Relaxed structures: PtTe2 on GaGeTe

In the stack, the two sheets are strained by up to about 3% to share a cell.

The stack (Ga14Ge14Pt7Te28), relaxed in r2SCAN+rVV10:
63
Lattice="10.5968 0 0 5.2984 9.1771 0 0 0 28.8326" pbc="T T F"
Te 4.542 0.874 6.978
Te 11.353 2.184 6.978
Te 7.569 3.496 6.978
Te 3.785 4.807 6.978
Te 10.597 6.118 6.978
Te 6.812 7.429 6.977
Te 13.625 8.74 6.978
Ga 2.271 0.437 8.258
Ga 9.083 1.748 8.258
Ga 5.298 3.059 8.258
Ga 12.11 4.369 8.257
Ga 8.326 5.681 8.258
Ga 4.542 6.992 8.258
Ga 11.354 8.303 8.258
Ge 2.271 0.436 10.676
Ge 9.083 1.749 10.676
Ge 5.298 3.059 10.676
Ge 12.11 4.37 10.674
Ge 8.326 5.681 10.675
Ge 4.541 6.991 10.676
Ge 11.355 8.302 10.675
Ge -0.001 0 11.488
Ge 6.812 1.311 11.492
Ge 3.026 2.622 11.491
Ge 9.839 3.935 11.491
Ge 6.056 5.243 11.491
Ge 12.867 6.552 11.49
Ge 9.086 7.866 11.49
Ga 10.593 0.002 13.906
Ga 6.81 1.313 13.916
Ga 3.028 2.623 13.913
Ga 9.836 3.938 13.911
Ga 6.056 5.238 13.912
Ga 12.866 6.55 13.91
Ga 9.092 7.869 13.909
Te 4.538 0.88 15.204
Te 11.343 2.188 15.19
Te 7.573 3.495 15.207
Te 3.788 4.806 15.202
Te 10.599 6.119 15.206
Te 6.819 7.434 15.175
Te 13.621 8.728 15.19
Te 5.606 3.226 19.038
Te 9.39 4.536 19.038
Te 13.174 5.856 19.041
Te 10.152 8.471 19.042
Te 8.637 0.621 19.052
Te 1.839 1.914 19.051
Te 6.358 7.156 19.064
Pt 0.311 0.173 20.434
Pt 4.1 1.478 20.432
Pt 7.876 2.797 20.431
Pt 11.664 4.103 20.424
Pt 4.845 5.411 20.432
Pt 8.637 6.723 20.428
Pt 12.421 8.038 20.428
Te 6.369 1.045 21.818
Te 10.148 2.361 21.812
Te 3.334 3.661 21.814
Te 7.119 4.979 21.815
Te 10.91 6.288 21.807
Te 14.69 7.599 21.812
Te 7.883 8.909 21.813
